Relaxed point defects in C2N2Be7 (Fd-3m)

Each is one defect in a periodic cell, named by the atoms that it adds and removes. Nearby atoms may have rearranged, and its site needn't be the most stable one. Unless it was free, the lattice is the bulk crystal's, which may come from another functional.

One N vacancy (Be84C24N23, net moment 0.3 μB), relaxed in r2SCAN:
131
Lattice="8.3905 4.1952 -4.1952 4.1952 -8.3905 -4.1952 -16.781 20.9762 4.1952" pbc="T T T"
Be 9.434 -0.903 -7.337
C 8.394 -2.098 -6.292
C 6.296 0.006 -6.288
Be 5.243 -3.137 -5.378
Be 5.234 5.242 -5.378
Be 7.339 -3.279 -5.244
Be 5.113 -1.043 -5.241
Be 7.343 -1.047 -5.242
Be 7.349 1.194 -5.237
Be 3.151 3.146 -5.243
Be 5.394 3.154 -5.24
Be 3.143 5.381 -5.241
Be 5.249 1.054 -5.112
C 4.192 -4.191 -4.196
C 6.293 -2.098 -4.195
N 4.196 0.005 -4.19
C 2.099 2.098 -4.193
N 6.312 2.113 -4.187
C 4.195 4.197 -4.194
N 2.096 6.295 -4.192
C 0.001 8.39 -4.193
C -2.1 14.683 -4.193
Be 3.15 -1.052 -3.292
Be -1.053 3.152 -3.295
Be 3.144 7.346 -3.277
Be -1.045 11.532 -3.278
Be 1.044 -1.18 -3.153
Be -1.186 1.046 -3.164
Be 1.048 1.051 -3.171
Be 3.293 1.059 -3.15
Be 5.239 3.014 -3.151
Be 1.051 3.292 -3.15
Be -5.257 15.693 -3.19
Be 3.008 -3.141 -3.147
Be -0.916 5.248 -3.145
Be 3.006 5.248 -3.144
Be 5.224 5.245 -3.147
Be 1.047 7.209 -3.139
Be -3.149 7.475 -3.147
Be -1.181 9.437 -3.144
Be 1.05 9.44 -3.147
Be 3.275 9.444 -3.144
Be -3.144 11.388 -3.146
Be 1.053 11.666 -3.146
Be -5.378 13.617 -3.149
Be -3.144 13.602 -3.143
Be -0.901 13.626 -3.14
Be -3.118 15.754 -3.107
Be -5.187 17.858 -3.133
Be 3.149 -5.232 -3.014
Be -1.043 -1.04 -3
Be 3.143 3.15 -3.009
Be -1.051 7.343 -3.001
N 2.098 -4.195 -2.098
N 0.006 -2.08 -2.078
N -2.082 0.009 -2.084
C 2.084 0.002 -2.086
C -0.002 2.104 -2.102
N 4.195 2.098 -2.098
C -2.1 4.197 -2.099
N 2.095 4.198 -2.097
C -4.202 6.291 -2.101
N -0.001 6.298 -2.095
N -2.098 8.39 -2.098
N -4.194 10.483 -2.1
C 0.007 10.49 -2.094
N -6.29 12.583 -2.098
C -2.095 12.583 -2.096
C -4.193 14.677 -2.093
C -6.279 16.779 -2.11
N -2.113 16.772 -2.111
N -4.202 18.861 -2.117
Be -3.145 9.438 -1.194
Be -7.338 13.631 -1.186
Be -3.153 17.821 -1.196
Be -7.345 22.013 -1.181
Be 0.992 -1.077 -1.062
Be -1.077 1.027 -1.088
Be -3.294 3.155 -1.055
Be -1.051 3.179 -1.052
Be -7.47 7.337 -1.052
Be -3.015 7.344 -1.051
Be -5.242 9.572 -1.056
Be -7.201 11.533 -1.051
Be -3.28 11.533 -1.051
Be 1.061 1.088 -1.005
Be 1.183 3.164 -1.046
Be -5.248 5.114 -1.05
Be -1.051 5.393 -1.049
Be -5.245 7.341 -1.048
Be -1.046 9.306 -1.049
Be -9.42 11.536 -1.048
Be -5.247 13.489 -1.045
Be -9.434 13.767 -1.044
Be -7.488 15.722 -1.045
Be -5.243 15.73 -1.024
Be -3.009 15.735 -1.032
Be -5.239 17.961 -1.042
Be -7.204 19.922 -1.048
Be -3.151 5.249 -0.917
Be -7.34 9.435 -0.918
Be -3.142 13.629 -0.9
Be -7.345 17.833 -0.903
C -2.095 2.098 -0.002
N -4.198 4.199 0.001
C -6.293 6.293 0
N -2.102 6.298 0.001
N -8.388 8.387 -0.001
C -4.196 8.391 -0.002
N -6.292 10.486 -0.004
C -8.39 12.584 -0.001
N -4.195 12.586 0
N -10.508 14.668 -0.008
C -6.294 14.683 -0.002
N -8.391 16.776 -0.005
N -6.289 18.873 -0.001
C -8.387 20.972 0.001
Be -9.444 15.727 0.917
Be -7.338 11.4 1.046
Be -9.589 13.627 1.044
Be -7.346 13.635 1.048
Be -11.544 15.587 1.042
Be -11.538 17.828 1.047
Be -9.309 17.824 1.046
Be -11.534 20.06 1.049
Be -9.429 11.539 1.183
Be -9.438 19.918 1.183
N -8.39 10.488 2.098
C -10.491 16.775 2.093
C -12.59 18.879 2.097
Be -13.629 17.684 3.142
